Relaxed structures: Cu2HgIn2S5

Films of Cu2HgIn2S5 with (010) faces were cut to different thicknesses. Each has the bulk's composition, and bare surfaces. Indices refer to the conventional cell of the ordered crystal (Cm). The in-plane lattice was held at the bulk's, and all atoms relaxed.

Cu2HgIn2S5 (Cm), relaxed in PBEsol:
{"group": "Cm", "cell": {"a": 20.522, "b": 3.937, "c": 5.553, "beta": 105.5}, "sites": [["Cu", "2a", 0.3092, 0.5, 0.8037], ["Cu", "2a", 0.4995, 0.5, 0.9983], ["Hg", "2a", 0.098, 0.5, 0.5818], ["In", "2a", 0.2067, 0, 0.1884], ["In", "2a", 0.405, 0, 0.3926], ["S", "2a", 0.0007, 0.5, 0.2028], ["S", "2a", 0.0968, 0, 0.8724], ["S", "2a", 0.2143, 0.5, 0.4741], ["S", "2a", 0.3057, 0, 0.0113], ["S", "2a", 0.405, 0.5, 0.6699]]}

Cu2HgIn2S5 (Cm), relaxed in r2SCAN+rVV10:
{"group": "Cm", "cell": {"a": 20.601, "b": 3.949, "c": 5.564, "beta": 105.35}, "sites": [["Cu", "2a", 0.3094, 0.5, 0.804], ["Cu", "2a", 0.4997, 0.5, 0.997], ["Hg", "2a", 0.0968, 0.5, 0.5801], ["In", "2a", 0.2071, 0, 0.1903], ["In", "2a", 0.4048, 0, 0.3921], ["S", "2a", 0, 0.5, 0.2029], ["S", "2a", 0.0982, 0, 0.875], ["S", "2a", 0.2141, 0.5, 0.4727], ["S", "2a", 0.3058, 0, 0.0151], ["S", "2a", 0.4051, 0.5, 0.6661]]}

The (010) surface of Cu2HgIn2S5 (Cm), 3.9 Å film, relaxed in r2SCAN:
20
Lattice="19.9519 -0.0132 0 -0.0236 5.5924 0 0 0 14.9686" pbc="T T F"
S 0.003 4.237 5.937
S 15.989 4.173 6.156
S 4.282 3.936 6.393
S 11.877 3.889 6.516
S 8.102 3.929 6.708
Hg 1.927 3.059 6.905
In 18.057 3.074 6.914
In 14.061 3.056 7.156
Cu 6.121 3.057 7.329
Cu 0.067 0.229 7.509
Cu 10.031 3.018 7.459
Cu 16.108 0.255 7.64
In 4.097 0.266 7.813
In 8.093 0.285 8.055
Hg 11.915 0.256 8.064
S 18.089 1.126 8.261
S 1.913 1.099 8.453
S 14.27 1.133 8.576
S 6.025 1.384 8.813
S 9.99 1.434 9.031

The (010) surface of Cu2HgIn2S5 (Cm), 3.9 Å film, relaxed in PBEsol:
20
Lattice="19.7761 0 0 -0.0197 5.5529 0 0 0 14.9686" pbc="T T F"
S 0.019 4.205 5.935
S 15.854 4.165 6.127
S 4.263 3.915 6.399
S 11.741 3.882 6.522
S 8.025 3.886 6.707
Hg 1.939 3.052 6.91
In 17.904 3.055 6.912
In 13.933 3.057 7.145
Cu 6.065 3.028 7.355
Cu 0.055 0.216 7.501
Cu 9.933 2.992 7.468
Cu 15.963 0.252 7.614
In 4.055 0.281 7.824
In 8.026 0.278 8.057
Hg 11.837 0.275 8.058
S 17.923 1.109 8.262
S 1.863 1.105 8.446
S 14.161 1.138 8.569
S 5.976 1.388 8.842
S 9.917 1.429 9.034

The (010) surface of Cu2HgIn2S5 (Cm), 3.9 Å film, relaxed in r2SCAN+rVV10:
20
Lattice="19.8655 -0.0194 0 -0.0252 5.5642 0 0 0 14.9686" pbc="T T F"
S 0.009 4.22 5.925
S 15.92 4.152 6.142
S 4.259 3.913 6.382
S 11.825 3.86 6.499
S 8.065 3.91 6.697
Hg 1.909 3.034 6.92
In 17.983 3.062 6.92
In 14.005 3.037 7.161
Cu 6.089 3.037 7.33
Cu 0.065 0.223 7.508
Cu 9.985 2.996 7.461
Cu 16.034 0.245 7.639
In 4.085 0.264 7.808
Hg 11.854 0.242 8.048
In 8.063 0.29 8.049
S 18.011 1.118 8.271
S 1.905 1.087 8.47
S 14.204 1.121 8.587
S 6 1.379 8.827
S 9.954 1.429 9.044

The (010) surface of Cu2HgIn2S5 (Cm), 5.9 Å film, relaxed in r2SCAN:
30
Lattice="19.9519 -0.0132 0 -0.0236 5.5924 0 0 0 16.9372" pbc="T T F"
S 11.887 4.054 6.171
S 4.271 4.25 6.332
S 0.053 4.269 6.35
S 8.099 4.251 6.387
S 15.995 4.283 6.429
In 13.923 2.933 6.71
In 18.046 2.997 6.813
Hg 2.294 2.941 6.855
Cu 9.973 3.196 6.949
Cu 6.191 3.306 6.992
S 1.87 1.02 8.469
S 18.012 1.143 8.469
S 14.139 1.18 8.469
S 6.071 1.588 8.469
S 9.969 1.555 8.469
Cu 0.039 5.085 8.469
Hg 11.577 5.254 8.469
Cu 16.02 5.415 8.469
In 4.196 5.538 8.469
In 7.992 5.545 8.469
Cu 6.191 3.306 9.946
Cu 9.973 3.196 9.988
Hg 2.294 2.941 10.083
In 18.046 2.997 10.125
In 13.923 2.933 10.227
S 15.995 4.283 10.509
S 4.271 4.25 10.605
S 0.053 4.269 10.588
S 8.099 4.251 10.55
S 11.887 4.054 10.767

The (010) surface of Cu2HgIn2S5 (Cm), 5.9 Å film, relaxed in PBEsol:
30
Lattice="19.7761 0 0 -0.0197 5.5529 0 0 0 16.9372" pbc="T T F"
S 11.763 4.05 6.189
S 4.237 4.207 6.336
S 8.031 4.188 6.385
S 0.066 4.269 6.371
S 15.861 4.293 6.439
In 13.802 2.929 6.731
In 17.896 2.988 6.836
Hg 2.245 2.944 6.879
Cu 9.9 3.171 6.982
Cu 6.131 3.279 7.015
S 1.842 1.022 8.469
S 17.871 1.106 8.469
S 14.023 1.153 8.469
S 9.884 1.529 8.469
S 6.033 1.578 8.469
Cu -0.012 5.118 8.469
Hg 11.541 5.235 8.469
Cu 15.894 5.369 8.469
In 4.162 5.492 8.469
In 7.926 5.472 8.469
Cu 6.131 3.279 9.922
Cu 9.9 3.171 9.955
Hg 2.245 2.944 10.058
In 17.896 2.988 10.102
In 13.802 2.929 10.206
S 15.861 4.293 10.498
S 4.237 4.207 10.601
S 8.031 4.188 10.552
S 0.066 4.269 10.566
S 11.763 4.05 10.748

The (010) surface of Cu2HgIn2S5 (Cm), 5.9 Å film, relaxed in r2SCAN+rVV10:
30
Lattice="19.8655 -0.0194 0 -0.0252 5.5642 0 0 0 16.9372" pbc="T T F"
S 11.839 4.044 6.166
S 0.057 4.246 6.345
S 4.243 4.239 6.326
S 8.064 4.246 6.381
S 15.927 4.253 6.425
In 13.859 2.906 6.716
In 17.973 2.966 6.821
Hg 2.29 2.912 6.87
Cu 9.93 3.19 6.955
Cu 6.162 3.304 6.997
S 1.846 1.001 8.469
S 17.935 1.11 8.469
S 14.075 1.154 8.469
S 6.039 1.592 8.469
S 9.933 1.553 8.469
Cu 0.018 5.035 8.469
Hg 11.532 5.217 8.469
Cu 15.946 5.356 8.469
In 4.175 5.508 8.469
In 7.954 5.523 8.469
Cu 6.162 3.304 9.941
Cu 9.93 3.19 9.982
Hg 2.29 2.912 10.067
In 17.973 2.966 10.116
In 13.859 2.906 10.221
S 15.927 4.253 10.512
S 0.057 4.246 10.593
S 4.243 4.239 10.612
S 8.064 4.246 10.556
S 11.839 4.044 10.771

The (010) surface of Cu2HgIn2S5 (Cm), 7.9 Å film, relaxed in r2SCAN:
40
Lattice="19.9519 -0.0132 0 -0.0236 5.5924 0 0 0 18.9059" pbc="T T F"
S 0.015 4.394 6.145
S 4.308 4.098 6.239
S 8.13 4.022 6.335
S 11.93 3.992 6.265
S 16.008 4.4 6.418
Hg 2.076 3.141 6.788
In 14.029 3.123 7.048
Cu 6.186 3.157 6.991
Cu 10.036 3.114 7.073
In 18.079 3.291 7.138
Cu 19.897 5.402 8.21
In 8.037 5.496 8.222
In 4.135 5.558 8.182
S 1.954 1.138 8.346
Cu 16.098 -0.011 8.443
Hg 11.715 5.404 8.354
S 18.053 1.273 8.49
S 6.103 1.486 8.516
S 14.146 1.256 8.613
S 9.942 1.514 8.658
S 19.906 4.303 10.248
S 4.158 4.059 10.293
S 8.065 4.076 10.416
S 16.067 4.276 10.39
Cu 6.11 2.792 10.463
Hg 1.751 2.615 10.551
S 11.918 3.927 10.559
Cu 9.933 2.612 10.696
In 18.025 2.693 10.684
In 14.123 2.755 10.724
Cu 0.072 0.325 11.833
In 8.115 0.502 11.768
In 4.064 0.334 11.857
Cu 16.173 0.354 11.915
Hg 12.063 0.338 12.118
S 6.044 1.61 12.488
S 1.965 1.202 12.641
S 18.118 1.219 12.571
S 14.296 1.296 12.667
S 10.002 1.591 12.761

The (010) surface of Cu2HgIn2S5 (Cm), 7.9 Å film, relaxed in PBEsol:
40
Lattice="19.7761 0 0 -0.0197 5.5529 0 0 0 18.9059" pbc="T T F"
S 0.033 4.374 6.177
S 8.052 3.977 6.334
S 11.799 3.999 6.287
S 4.267 4.061 6.252
S 15.869 4.403 6.424
Hg 2.056 3.107 6.83
Cu 6.124 3.141 7.016
Cu 9.947 3.11 7.094
In 13.896 3.127 7.071
In 17.922 3.303 7.198
In 7.978 5.443 8.229
Cu 19.717 5.375 8.233
In 4.102 5.513 8.2
S 1.913 1.124 8.366
Hg 11.665 5.395 8.385
Cu 15.944 5.531 8.441
S 17.895 1.248 8.5
S 6.055 1.493 8.528
S 14.033 1.235 8.608
S 9.862 1.516 8.654
S 4.135 4.011 10.297
S 19.741 4.292 10.251
S 7.998 4.024 10.406
S 15.933 4.27 10.378
Hg 1.787 2.618 10.521
Cu 6.066 2.755 10.465
S 11.791 3.9 10.54
Cu 9.839 2.598 10.673
In 14 2.737 10.706
In 17.876 2.667 10.677
In 8.044 0.526 11.708
Cu 0.069 0.334 11.812
In 4.018 0.35 11.835
Cu 16.022 0.364 11.889
Hg 11.954 0.331 12.076
S 5.991 1.626 12.481
S 1.921 1.222 12.619
S 17.949 1.2 12.572
S 14.165 1.285 12.654
S 9.93 1.598 12.728

The (010) surface of Cu2HgIn2S5 (Cm), 7.9 Å film, relaxed in r2SCAN+rVV10:
40
Lattice="19.8655 -0.0194 0 -0.0252 5.5642 0 0 0 18.9059" pbc="T T F"
S 0.019 4.384 6.13
S 4.285 4.07 6.236
S 8.095 3.995 6.327
S 11.878 3.974 6.268
S 15.938 4.383 6.41
Hg 2.055 3.121 6.809
Cu 6.158 3.134 7.003
Cu 9.994 3.098 7.089
In 13.97 3.111 7.068
In 18.006 3.297 7.166
Cu 19.805 5.357 8.203
In 4.117 5.522 8.178
In 8.001 5.453 8.221
S 1.941 1.124 8.354
Hg 11.666 5.372 8.362
Cu 16.004 5.543 8.438
S 17.976 1.263 8.492
S 6.078 1.475 8.529
S 14.08 1.238 8.621
S 9.895 1.504 8.669
S 19.815 4.277 10.237
S 4.134 4.03 10.284
S 8.031 4.054 10.414
S 15.999 4.247 10.377
Hg 1.746 2.6 10.544
Cu 6.084 2.771 10.467
S 11.861 3.897 10.552
Cu 9.885 2.585 10.703
In 14.063 2.73 10.728
In 17.947 2.661 10.685
In 8.086 0.525 11.74
Cu 0.074 0.326 11.817
In 4.05 0.339 11.838
Cu 16.103 0.342 11.903
Hg 12 0.33 12.097
S 6.018 1.611 12.496
S 1.957 1.202 12.638
S 18.04 1.204 12.579
S 14.231 1.278 12.67
S 9.964 1.592 12.776
